Relaxed structures from a DFT study of interstitial Si near the interface of SiO2 on Si3N4

They can include metastable forms and reference structures, such as a clean host or a free molecule. Learned potentials proposed many of the starting structures, and made any amorphous part.

A periodic cell (H11N81O75Si98, charge -2), relaxed in r2SCAN:
265
Lattice="11.3 0 0 0 11.3 0 0.0291 0.0511 25.4063" pbc="T T T"
O 6.297 10.127 0.102
Si 6.856 8.603 0.202
O 8.993 5.859 0.277
N 1.794 6.452 0.289
Si 3.211 9.721 0.287
O 10.477 10.559 0.333
N 10.711 7.831 0.371
Si 9.61 2.196 0.674
O 4.985 5.886 0.73
N 4.172 8.343 0.773
N 1.663 9.268 0.836
O 11.065 2.895 0.892
Si 1.136 1.971 1.044
Si 6.105 4.75 1.03
N 3.781 11.13 1.068
N 8.285 3.053 1.257
Si 3.46 3.788 1.295
Si 9.994 6.563 1.336
Si 5.512 10.89 1.263
N 6.269 1.014 1.605
O 2.55 2.49 1.63
N 5.074 3.468 1.676
N 9.25 0.831 1.831
N 6.603 7.931 1.768
N 11.2 5.461 1.917
Si 1.517 6.095 1.907
Si 10.611 11.094 1.906
Si 7.769 1.567 2.085
N 0.665 0.849 2.212
N 2.699 4.923 2.295
Si 5.016 8.386 2.349
N 7.085 5.234 2.364
Si 1.32 9.177 2.552
Si 5.518 2.136 2.714
Si 8.023 3.865 2.766
N 9.11 7.022 2.777
N 10.996 9.731 2.849
N 5.214 10.026 2.767
Si 7.358 6.876 2.884
Si 3.771 11.004 2.88
N 1.49 7.514 2.979
H 10.283 9.034 3.03
N 7.07 2.532 3.407
Si 10.968 4.598 3.397
H 3.523 6.948 3.417
N 2.406 10.157 3.498
N 4.324 1.248 3.628
N 4.364 7.454 3.635
N 0.861 3.401 3.692
N 9.473 3.834 3.685
Si 0.7 1.67 3.849
Si 2.367 4.222 3.832
H 9.712 1.794 4.162
Si 9.638 6.716 4.423
N 10.472 1.212 4.474
N 11.154 6.014 4.528
N 6.745 7.268 4.487
Si 1.342 6.925 4.639
N 2.388 5.651 4.694
N 1.993 1.14 4.874
N 3.405 3.519 4.98
Si 3.547 1.867 5.118
N 8.497 5.558 5.144
Si 5.181 7.135 5.127
Si 1.945 10.716 5.105
H 7.4 2.435 5.41
Si 9.058 3.999 5.42
N 9.134 7.975 5.415
N 0.414 10.425 5.703
Si 7.779 6.901 5.826
Si 10.33 0.249 5.85
Si 3.238 4.991 5.979
N 4.83 5.607 5.997
N 1.868 7.771 6.036
N 8.134 2.714 6.061
H 11.031 4.849 6.141
N 3.13 10.198 6.258
N 9.02 10.582 6.341
N 10.377 4.133 6.442
H 5.648 10.731 6.449
N 5.007 8.226 6.509
N 4.245 1.577 6.686
Si 3.31 8.528 6.758
Si 9.415 8.853 6.838
Si 4.36 11.166 7.002
N 2.169 5.213 7.342
N 6.99 6.554 7.303
N 10.78 0.848 7.354
Si 5.802 5.268 7.406
Si 0.509 10.676 7.428
Si 1.562 6.899 7.598
N 7.651 9.078 7.606
Si 7.631 2.524 7.713
N 6.141 3.553 7.703
Si 6.29 8.114 7.803
Si 8.161 10.727 7.838
N 10.936 9.328 7.921
Si 4.699 2.621 8.114
Si 10.365 3.982 8.108
N 7.131 0.852 8.15
Si 10.522 7.023 8.249
N 1.68 0.289 8.287
N 2.995 7.688 8.253
N 0.57 3.179 8.414
Si 0.468 1.501 8.527
N 9.05 2.97 8.657
Si 1.92 4.161 8.673
N 4.346 10.948 8.706
N 4.876 5.623 8.79
N 3.29 3.214 8.897
N 10.45 5.429 9.051
Si 5.791 0.439 9.294
Si 4.179 7.084 9.374
N 5.538 8.202 9.417
Si 10.2 9.014 9.446
N 9.061 10.392 9.387
Si 2.735 11.035 9.534
H 5.262 5.124 9.585
N 5.137 1.931 9.714
N 11.06 1.297 10.092
N 2.222 9.601 10.093
Si 9.656 2.413 10.198
N 1.603 4.906 10.226
Si 3.596 2.388 10.425
N 6.54 10.695 10.368
Si 11.17 5.122 10.601
N 2.468 1.119 10.747
Si 8.221 11.108 10.659
Si 5.874 9.17 10.816
N 8.478 1.51 11.002
N 3.825 6.534 10.998
N 10.935 8.791 10.989
N 10.221 3.785 11.093
H 8.84 7.14 11.109
Si 0.725 0.86 11.413
Si 2.882 5.084 11.354
Si 1.28 9.245 11.361
N 3.692 3.566 11.719
Si 10.038 7.581 11.835
O 7.051 8.735 11.916
H 10.435 3.498 12.04
N 11.121 6.233 11.968
N 4.524 9.17 11.961
Si 3.747 7.665 12.297
N 0.955 10.686 12.304
N 8.72 10.727 12.295
N 2.028 8.026 12.444
Si 9.071 1.093 12.571
N 10.755 1.538 12.7
O 2.232 5.427 12.821
O 5.669 4.755 12.941
Si 1.155 6.635 12.97
Si 7.412 9.931 12.997
N 6.079 11.07 13.075
Si 4.55 3.583 13.241
Si 4.602 10.243 13.328
N 9.668 8.201 13.403
H 10.159 9.079 13.543
O 5.41 2.269 13.601
O 3.263 11.126 13.577
O 8.037 1.623 13.737
N 4.662 7.047 13.762
Si 1.694 10.725 13.811
Si 6.038 5.989 13.914
O 7.49 6.776 13.934
Si 6.487 1.153 13.983
Si 0.135 1.842 14.191
O 1.24 3.022 14.165
O 3.627 3.772 14.63
O 0.854 6.854 14.571
Si 8.439 7.978 14.551
O 0.919 0.523 14.711
O 1.532 9.42 14.731
N 7.562 9.456 14.663
N 4.836 9.545 14.928
Si 4.521 7.912 15.248
O 10.32 2.253 15.273
O 6.223 5.17 15.328
Si 2.271 3.286 15.397
O 6.357 0.546 15.509
Si 1.547 8.005 15.477
Si 6.275 10.195 15.628
O 3.065 7.615 15.877
O 9.093 7.796 16.028
O 2.451 1.88 16.257
O 1.502 4.335 16.437
O 5.636 7.402 16.355
Si 6.335 5.974 16.715
O 10.476 5.761 16.826
Si 10.264 2.007 16.853
O 0.821 8.21 16.908
O 8.761 1.545 17.153
O 0.096 0.962 17.314
Si 9.295 6.777 17.253
O 6.184 9.948 17.25
Si 1.706 0.888 17.358
Si 0.211 4.66 17.401
O 7.819 6.088 17.376
O 1.977 10.564 17.487
O 10.59 3.36 17.649
O 5.468 5.12 17.746
Si 1.22 9.244 18.095
O 4.699 2.767 18.354
Si 7.977 1.774 18.534
O 7.289 3.241 18.589
Si 5.845 10.753 18.61
O 6.834 0.697 18.723
O 2.275 1.555 18.733
Si 5.807 3.894 18.72
O 9.691 7.47 18.686
O 11.095 9.697 18.736
O 4.386 0.138 18.758
O 0.637 5.144 18.876
Si 3.84 1.624 19.117
O 2.091 8.399 19.206
Si 9.993 8.823 19.541
O 9.069 1.463 19.679
O 8.572 9.557 19.757
O 6.04 9.822 19.933
O 5.73 4.585 20.174
O 3.817 6.525 20.176
Si 0.753 4.965 20.476
Si 2.506 7.455 20.472
O 3.945 2.098 20.66
O 1.851 3.793 20.69
Si 7.383 9.818 20.842
O 1.319 6.427 20.948
O 10.616 8.72 21.049
Si 4.823 5.587 21.06
Si 8.985 0.96 21.212
O 10.662 4.516 21.244
Si 3.133 3.219 21.493
O 7.683 11.299 21.484
O 10.264 0.045 21.572
O 2.912 8.436 21.708
O 5.769 6.536 21.93
O 8.96 2.381 21.99
O 3.983 4.522 21.96
O 7.286 8.684 21.992
Si 10.859 9.944 22.119
O 1.141 10.251 22.325
Si 10.048 3.517 22.413
O 2.652 2.422 22.788
Si 6.797 7.377 22.844
O 11.284 2.638 22.948
Si 2.205 9.195 22.941
O 8.062 6.429 23.212
O 10.144 9.476 23.481
O 9.322 4.288 23.635
Si 1.395 2.895 23.661
O 1.436 4.579 23.705
O 1.278 8.141 23.755
O 3.668 6.512 23.954
O 3.231 9.827 24.033
N 6.092 7.765 24.349
Si 8.305 5.31 24.376
Si 2.529 5.472 24.538
H 9.511 1.754 24.709
O 1.482 1.83 24.879
O 6.895 4.708 24.954
O 3.333 4.199 25.147
Si 4.685 7.143 25.097
Si 9.952 9.247 25.071
O 8.426 8.849 25.28
Si 1.071 7.977 25.351

A periodic cell (H11N81O75Si98, charge +2), relaxed in r2SCAN:
265
Lattice="11.3 0 0 0 11.3 0 0.0291 0.0511 25.4063" pbc="T T T"
Si 6.822 8.61 0.221
O 6.304 10.152 0.154
O 9.095 5.692 0.26
N 10.689 7.839 0.348
Si 3.181 9.728 0.302
O 10.391 10.541 0.3
N 1.733 6.44 0.356
Si 9.568 2.175 0.722
O 4.908 5.923 0.795
N 4.14 8.361 0.83
N 1.624 9.283 0.854
Si 1.228 1.856 1.07
Si 6.048 4.816 1.065
N 3.74 11.138 1.107
O 11.004 2.993 1.224
Si 9.963 6.594 1.25
N 8.267 3.05 1.295
Si 3.453 3.796 1.301
Si 5.474 10.895 1.29
O 2.604 2.431 1.595
N 6.224 1.028 1.655
N 5.058 3.503 1.724
N 6.598 7.968 1.819
N 9.232 0.832 1.868
Si 10.564 11.01 1.854
Si 1.56 6.146 1.991
Si 7.722 1.562 2.114
N 11.169 5.566 2.129
N 0.624 0.778 2.191
N 2.624 4.863 2.332
N 7.029 5.286 2.421
Si 5.004 8.402 2.381
Si 10.99 3.95 2.619
Si 1.306 9.192 2.559
N 9.093 6.993 2.709
Si 5.469 2.156 2.751
Si 7.931 3.903 2.764
N 5.188 10.041 2.81
Si 7.361 6.944 2.942
N 10.955 9.702 2.856
Si 3.745 11.001 2.918
N 1.542 7.546 3.013
H 10.283 8.973 3.069
N 7.06 2.551 3.438
H 3.778 6.756 3.524
N 2.37 10.16 3.529
N 0.85 3.245 3.614
N 9.545 4.045 3.571
N 4.275 1.264 3.656
N 4.497 7.44 3.718
H 9.667 1.295 3.878
Si 0.705 1.527 3.868
Si 2.275 4.189 3.872
Si 9.801 6.001 3.903
N 10.447 1.192 4.508
N 6.969 7.379 4.625
N 2.237 5.607 4.731
Si 1.413 7.046 4.679
N 11.072 6.537 4.84
N 1.95 1.075 4.942
N 3.329 3.509 5.016
N 8.542 5.503 5.057
Si 3.503 1.852 5.155
H 7.505 2.492 5.229
Si 5.343 7.206 5.214
Si 1.938 10.636 5.17
Si 9.14 3.984 5.437
N 0.383 10.31 5.758
Si 10.318 0.165 5.852
N 8.17 2.727 5.979
Si 3.245 5.019 5.962
N 4.837 5.657 5.977
Si 7.937 6.793 5.963
N 2.05 7.767 6.083
N 3.168 10.159 6.258
H 11.288 4.149 6.41
N 8.979 10.523 6.38
H 5.62 10.693 6.473
N 10.354 4.516 6.631
Si 10.792 6.463 6.557
N 9.382 7.474 6.613
N 5.15 8.274 6.585
N 4.205 1.547 6.695
Si 3.437 8.518 6.816
Si 4.342 11.149 7.013
N 10.793 0.831 7.322
Si 9.334 9.015 7.276
N 2.287 5.191 7.394
Si 5.754 5.269 7.42
N 6.993 6.492 7.36
Si 0.434 10.619 7.469
Si 7.502 2.511 7.583
N 6.088 3.549 7.619
Si 1.643 6.832 7.659
Si 7.989 10.894 7.816
N 6.845 0.903 7.931
Si 6.355 8.095 7.918
N 7.69 9.169 7.938
Si 4.694 2.568 8.11
N 10.867 9.305 8.142
N 1.686 0.223 8.207
N 0.597 3.18 8.233
Si 10.3 3.837 8.342
N 3.106 7.694 8.286
Si 0.564 1.5 8.444
N 8.982 2.758 8.511
Si 1.989 4.097 8.667
N 4.263 10.883 8.734
N 4.867 5.558 8.834
N 3.276 3.087 8.892
N 0.74 7.024 9.203
N 8.917 11.209 9.224
Si 5.7 0.406 9.285
Si 4.223 7.033 9.435
N 5.586 8.136 9.491
Si 0.372 8.648 9.5
Si 2.657 11.005 9.516
Si 9.442 1.5 9.649
H 5.28 5.044 9.607
N 10.258 4.953 9.599
N 5.144 1.908 9.727
N 11.134 1.323 10.009
H 9.359 5.073 10.049
N 1.797 9.6 10.007
N 1.701 4.763 10.233
Si 0.309 5.78 10.315
N 6.501 10.664 10.322
Si 3.608 2.336 10.458
N 2.462 1.038 10.716
Si 8.082 11.199 10.725
Si 5.879 9.146 10.87
N 8.464 1.61 11.024
N 3.834 6.512 11.044
H 8.88 7.134 11.069
N 10.983 8.767 11.052
Si 0.695 0.907 11.439
Si 2.94 5.028 11.403
Si 1.26 9.272 11.614
N 3.717 3.503 11.745
N 11.192 6.27 11.931
Si 10.033 7.595 11.861
O 7.07 8.758 11.942
N 4.486 9.198 11.941
N 8.731 10.777 12.269
Si 3.8 7.648 12.355
N 1.015 10.754 12.37
Si 9.109 1.192 12.546
N 2.088 8.035 12.508
N 10.808 1.632 12.636
O 2.256 5.422 12.834
O 5.664 4.756 12.943
Si 1.188 6.629 13.017
Si 7.459 9.946 13.037
N 6.115 11.078 13.064
Si 4.585 3.56 13.29
N 9.643 8.198 13.406
Si 4.631 10.269 13.354
O 5.455 2.258 13.615
H 10.206 9.016 13.621
O 3.304 11.182 13.605
O 8.078 1.639 13.737
N 4.695 7.053 13.775
Si 6.055 5.97 13.943
O 7.497 6.766 13.933
Si 1.741 10.809 13.907
Si 6.536 1.153 14.005
Si 0.149 1.937 14.174
O 1.287 3.073 14.166
O 0.851 6.898 14.584
Si 8.43 7.961 14.584
O 0.899 0.599 14.715
O 3.663 3.765 14.653
N 7.584 9.459 14.688
O 1.552 9.464 14.751
N 4.863 9.545 14.92
O 10.314 2.32 15.234
O 6.225 5.151 15.346
Si 4.545 7.915 15.272
Si 2.299 3.297 15.431
O 6.395 0.537 15.515
Si 1.561 8.042 15.509
Si 6.29 10.194 15.663
O 3.078 7.629 15.87
O 9.11 7.786 16.035
O 2.455 1.886 16.276
O 1.54 4.361 16.447
O 5.664 7.391 16.354
Si 6.349 5.954 16.741
Si 10.249 2.048 16.822
O 10.518 5.781 16.823
O 0.828 8.239 16.924
O 8.735 1.611 17.107
O 0.071 0.986 17.275
Si 9.314 6.762 17.262
O 6.131 9.94 17.266
Si 1.678 0.918 17.386
Si 0.24 4.673 17.404
O 7.843 6.064 17.37
O 1.958 10.595 17.509
O 10.609 3.381 17.636
O 5.478 5.122 17.781
Si 1.203 9.277 18.119
O 4.666 2.785 18.429
Si 7.959 1.773 18.503
O 7.271 3.235 18.635
Si 5.805 10.763 18.625
O 6.821 0.687 18.682
O 9.701 7.455 18.693
O 11.064 9.717 18.736
O 4.354 0.157 18.801
O 2.233 1.587 18.762
Si 5.795 3.896 18.766
O 0.674 5.144 18.883
Si 3.796 1.636 19.166
O 2.066 8.424 19.232
Si 9.98 8.816 19.535
O 9.069 1.41 19.622
O 8.548 9.516 19.784
O 6.007 9.821 19.938
O 5.706 4.587 20.224
O 3.795 6.531 20.21
Si 0.717 4.99 20.481
Si 2.481 7.464 20.481
O 3.863 2.084 20.727
O 1.764 3.791 20.8
Si 7.347 9.809 20.84
O 1.292 6.441 20.973
O 10.63 8.723 21.04
Si 4.784 5.581 21.091
Si 8.954 0.941 21.157
O 10.584 4.57 21.208
Si 3.08 3.221 21.547
O 7.662 11.288 21.474
O 10.244 0.061 21.581
O 2.895 8.444 21.729
O 8.892 2.377 21.914
O 3.929 4.531 22.006
O 5.722 6.51 22.009
O 7.227 8.699 22.025
Si 10.839 9.954 22.088
Si 9.949 3.535 22.312
O 1.108 10.265 22.385
O 2.596 2.463 22.891
O 11.192 2.682 22.895
Si 6.747 7.396 22.861
Si 2.187 9.203 22.944
O 8.033 6.486 23.287
O 10.092 9.456 23.444
Si 1.274 2.958 23.623
O 9.199 4.241 23.577
O 1.328 4.62 23.787
O 1.279 8.13 23.779
O 3.605 6.538 24.008
O 3.207 9.826 24.067
Si 8.268 5.295 24.351
N 6.043 7.78 24.391
Si 2.475 5.486 24.564
H 9.781 1.831 24.744
O 1.18 1.926 24.907
O 6.868 4.755 25.029
Si 9.898 9.221 25.004
Si 4.636 7.17 25.121
O 3.294 4.216 25.17
O 8.401 8.785 25.314
Si 1.058 7.982 25.356

A periodic cell (H11N81O75Si98, charge +2), relaxed in r2SCAN:
265
Lattice="11.3 0 0 0 11.3 0 0.0291 0.0511 25.4063" pbc="T T T"
O 8.363 8.716 0.006
O 6.263 10.042 0.164
Si 6.817 8.522 0.275
Si 3.134 9.651 0.345
O 10.472 10.453 0.279
O 9.01 5.734 0.401
N 1.768 6.439 0.404
N 10.659 7.764 0.419
Si 9.544 2.101 0.627
O 4.889 5.864 0.756
N 4.128 8.3 0.856
N 1.589 9.208 0.918
Si 1.156 1.935 1.041
Si 6.028 4.744 0.963
N 8.149 2.898 1.074
N 3.69 11.061 1.123
O 10.921 2.976 1.189
Si 3.428 3.795 1.276
Si 5.415 10.793 1.27
Si 9.977 6.548 1.419
N 6.143 0.94 1.535
O 2.576 2.434 1.547
N 5.035 3.444 1.633
N 9.204 0.749 1.777
Si 10.576 10.981 1.812
N 6.584 7.86 1.877
Si 7.662 1.435 1.965
Si 1.539 6.109 2.037
N 0.622 0.776 2.119
N 11.207 5.499 2.089
N 7.05 5.163 2.293
N 2.675 4.875 2.358
Si 4.987 8.331 2.411
Si 5.429 2.079 2.639
Si 7.893 3.736 2.565
Si 10.88 3.952 2.634
Si 1.267 9.132 2.606
N 10.909 9.653 2.829
N 5.161 9.976 2.823
Si 7.365 6.746 2.916
N 9.119 6.954 2.93
Si 3.717 10.945 2.914
N 1.464 7.5 3.138
N 7.008 2.432 3.295
N 9.372 3.743 3.394
N 0.854 3.217 3.49
H 3.781 6.659 3.497
N 4.246 1.224 3.611
N 2.347 10.114 3.553
H 9.678 1.261 3.718
Si 0.717 1.513 3.764
N 4.413 7.408 3.759
H 10.636 9.713 3.803
Si 2.244 4.174 3.858
N 10.445 1.141 4.364
Si 9.749 6.883 4.535
N 6.866 6.808 4.591
N 2.282 5.586 4.753
Si 1.478 7.024 4.827
N 1.928 1.07 4.91
N 3.288 3.471 5.015
Si 3.495 1.821 5.108
Si 9.217 3.651 5.112
H 7.382 2.332 5.153
N 11.219 6.505 5.231
Si 5.284 7.052 5.208
Si 1.924 10.642 5.159
N 9.001 5.395 5.504
N 0.334 10.337 5.691
Si 10.28 0.272 5.782
N 8.082 2.619 5.845
N 10.75 3.712 5.78
N 9.032 7.871 5.773
Si 3.229 4.944 5.977
Si 7.867 6.613 5.966
H 0.048 2.987 6.128
N 4.79 5.603 6.093
N 2.108 7.732 6.252
N 3.17 10.149 6.253
N 8.918 10.688 6.287
Si 10.625 5.305 6.394
N 5.22 8.232 6.527
H 5.623 10.672 6.465
N 4.202 1.541 6.661
Si 3.534 8.541 6.845
Si 9.256 9.089 6.916
Si 4.348 11.157 6.988
N 10.788 0.919 7.237
N 2.249 5.215 7.403
N 7.043 6.467 7.423
Si 0.364 10.66 7.404
Si 7.515 2.529 7.491
Si 5.774 5.237 7.488
N 6.088 3.535 7.599
Si 1.946 6.864 7.813
N 7.753 9.185 7.839
Si 8.009 10.933 7.788
N 6.84 0.923 7.911
Si 6.432 8.107 7.884
N 10.753 9.299 7.958
N 1.638 0.264 8.139
Si 4.685 2.563 8.077
N 0.549 3.269 8.252
Si 0.537 1.574 8.393
N 8.988 2.883 8.425
Si 10.275 4.08 8.382
N 3.306 7.724 8.385
Si 1.963 4.116 8.681
N 4.252 10.887 8.71
N 3.256 3.099 8.855
N 4.942 5.519 8.928
N 0.654 7.002 8.976
N 8.941 11.294 9.172
Si 5.702 0.423 9.254
Si 0.252 8.653 9.33
Si 2.615 11.023 9.437
Si 4.403 7.028 9.516
N 5.735 8.141 9.492
Si 9.432 1.609 9.572
N 5.12 1.914 9.7
H 5.342 4.972 9.686
N 10.234 4.962 9.827
N 1.71 9.601 9.857
N 11.117 1.379 9.953
N 1.763 4.884 10.211
Si 0.324 5.833 10.307
N 6.542 10.7 10.277
Si 3.593 2.348 10.429
H 9.626 4.643 10.571
N 2.435 1.048 10.66
Si 8.113 11.279 10.673
N 10.933 8.733 10.915
Si 5.959 9.184 10.858
N 8.472 1.7 10.966
N 3.93 6.542 11.088
H 8.842 7.074 11.138
Si 0.671 0.933 11.374
Si 2.991 5.077 11.401
Si 1.213 9.272 11.479
N 3.718 3.524 11.719
Si 10.016 7.601 11.838
N 11.246 6.34 11.923
O 7.143 8.822 11.935
N 4.549 9.233 11.904
N 8.764 10.866 12.22
N 0.98 10.745 12.269
Si 3.828 7.714 12.35
N 2.099 8.091 12.415
Si 9.123 1.28 12.489
N 10.827 1.694 12.58
O 2.299 5.479 12.823
O 5.634 4.818 12.942
Si 1.235 6.693 12.999
Si 7.513 10.026 13.014
N 6.151 11.141 13.025
Si 4.577 3.6 13.277
Si 4.674 10.316 13.313
N 9.663 8.245 13.377
O 3.311 11.186 13.493
O 5.458 2.307 13.592
H 10.276 9.016 13.625
O 8.087 1.732 13.673
N 4.687 7.126 13.789
Si 1.748 10.818 13.797
Si 6.044 6.033 13.94
O 7.486 6.836 13.916
Si 6.56 1.22 13.967
Si 0.158 1.967 14.132
O 1.245 3.15 14.181
O 0.953 0.638 14.606
O 3.649 3.793 14.632
O 0.914 6.956 14.566
Si 8.443 8.02 14.559
O 1.565 9.503 14.69
N 7.627 9.537 14.664
N 4.903 9.622 14.896
O 10.29 2.254 15.19
O 6.227 5.213 15.336
Si 4.567 8 15.281
Si 2.288 3.341 15.426
O 6.439 0.61 15.479
Si 1.584 8.113 15.504
Si 6.331 10.271 15.643
O 3.103 7.74 15.897
O 9.125 7.834 16.006
O 2.449 1.918 16.246
O 5.686 7.456 16.353
O 1.564 4.414 16.452
Si 6.365 6.011 16.735
Si 10.255 2.049 16.79
O 10.536 5.839 16.806
O 0.823 8.309 16.901
O 8.758 1.61 17.144
O 0.093 1.005 17.244
Si 9.331 6.82 17.244
O 6.169 10.016 17.243
O 7.862 6.118 17.349
Si 1.698 0.949 17.372
Si 0.241 4.712 17.385
O 10.609 3.412 17.548
O 1.976 10.627 17.509
O 5.504 5.166 17.771
Si 1.209 9.317 18.124
O 4.691 2.823 18.407
Si 7.986 1.808 18.541
O 7.297 3.275 18.633
Si 5.827 10.806 18.623
O 6.839 0.731 18.716
O 2.254 1.633 18.737
O 9.705 7.519 18.673
O 4.372 0.198 18.78
Si 5.817 3.936 18.756
O 11.076 9.762 18.752
O 0.637 5.15 18.879
Si 3.817 1.679 19.148
O 2.069 8.444 19.222
Si 9.981 8.865 19.544
O 9.075 1.457 19.685
O 8.548 9.562 19.804
O 6.012 9.842 19.922
O 5.713 4.626 20.21
O 3.808 6.585 20.234
Si 0.699 5.008 20.478
Si 2.47 7.49 20.485
O 3.874 2.126 20.707
O 1.763 3.822 20.783
O 1.28 6.462 20.95
Si 7.335 9.837 20.856
O 10.619 8.751 21.048
Si 4.799 5.614 21.095
Si 8.923 0.98 21.221
O 10.565 4.601 21.208
Si 3.082 3.257 21.532
O 7.619 11.326 21.489
O 10.18 0.065 21.679
O 2.829 8.466 21.748
O 8.863 2.424 21.977
O 3.935 4.561 21.99
O 5.769 6.508 22.014
O 7.214 8.72 22.037
Si 10.778 9.943 22.152
Si 9.951 3.576 22.339
O 1.041 10.258 22.477
O 11.21 2.701 22.837
O 2.6 2.501 22.874
Si 6.778 7.399 22.882
Si 2.119 9.173 22.992
O 8.095 6.534 23.325
O 10.02 9.363 23.47
Si 1.272 2.997 23.598
O 9.287 4.305 23.645
O 1.303 4.663 23.756
O 1.214 8.089 23.819
O 3.577 6.547 23.99
O 3.156 9.761 24.114
Si 8.308 5.339 24.404
N 6.053 7.723 24.415
Si 2.445 5.504 24.566
H 9.853 1.722 24.676
O 1.159 1.977 24.876
O 6.863 4.761 24.937
Si 9.888 9.139 25.046
O 3.244 4.217 25.147
Si 4.621 7.136 25.114
Si 1.015 7.926 25.403
